Relaxed structures: Fm-3m SnF3(111) on Pn-3m Cu2O(111)

2 cells of SnF3(111) on 2 of Cu2O(111), with [1-10] along [10-1]; the film is strained by −2.3% and −2.3% in the plane and +4.0% along its normal. The learned potential PET-MAD placed the film on the substrate, for up to three pairs of terminations. DFT then relaxed up to 6 Å on each side of the interface, with the rest of the substrate held and the rest of the film rigid, and the same atoms of each slab alone.

The strained slab of Fm-3m SnF3(111) alone (48 F and 16 Sn atoms), relaxed in r2SCAN+rVV10:
64
Lattice="5.996 0 0 0 10.3853 0 0 0 32" pbc="T T F"
F 2.154 0.839 6.949
F 5.087 6.307 7.15
Sn 3.736 8.886 7.278
F 5.599 10.192 7.617
F 2.676 6.858 8.098
F 0.113 2.45 8.532
Sn 1.097 0.783 8.569
F 2.218 9.439 8.778
Sn 4.327 6.054 8.905
F 3.826 4.185 8.956
F 4.687 8.107 9.04
F 2.601 1.555 9.644
F 0.028 5.795 9.856
F 0.16 0.362 10.227
F 3.387 6.308 10.637
Sn 4.424 2.372 10.721
Sn 1.436 7.514 10.851
F 4.356 0.589 12.205
F 2.749 3.344 12.211
F 0.012 3.393 12.183
F 1.358 5.781 12.205
F 5.747 8.537 12.211
F 3.01 8.586 12.183
Sn 1.377 4.18 13.37
Sn 4.375 9.372 13.37
F 1.394 2.576 14.532
F 0.002 5.014 14.527
F 4.392 7.768 14.532
F 2.999 10.207 14.527
F 2.743 4.96 14.559
F 5.741 10.152 14.559
Sn 1.377 0.718 15.977
Sn 4.375 5.911 15.977
F 5.747 1.613 17.424
F 3.01 1.663 17.395
F 4.356 4.051 17.417
F 2.749 6.806 17.424
F 0.012 6.855 17.395
F 1.358 9.243 17.417
Sn 4.375 2.449 18.583
Sn 1.377 7.641 18.583
F 4.392 0.845 19.745
F 2.999 3.284 19.739
F 1.394 6.037 19.745
F 0.002 8.476 19.739
F 5.741 3.229 19.772
F 2.743 8.422 19.772
Sn 4.383 9.492 21.146
Sn 1.353 4.14 21.274
F 2.617 0.695 21.663
F 5.879 0.87 21.908
F 4.717 7.121 21.889
F 5.424 4.592 22.563
F 2.665 5.451 22.682
F 1.207 9.006 22.992
Sn 1.369 0.708 23.205
F 1.602 2.645 23.365
Sn 4.4 6.029 23.482
F 0.108 6.821 24.226
F 3.345 7.627 24.216
F 2.762 0.021 24.444
F 0.151 0.285 24.673
F 4.097 5.057 25.094
Sn 1.49 8.434 25.053
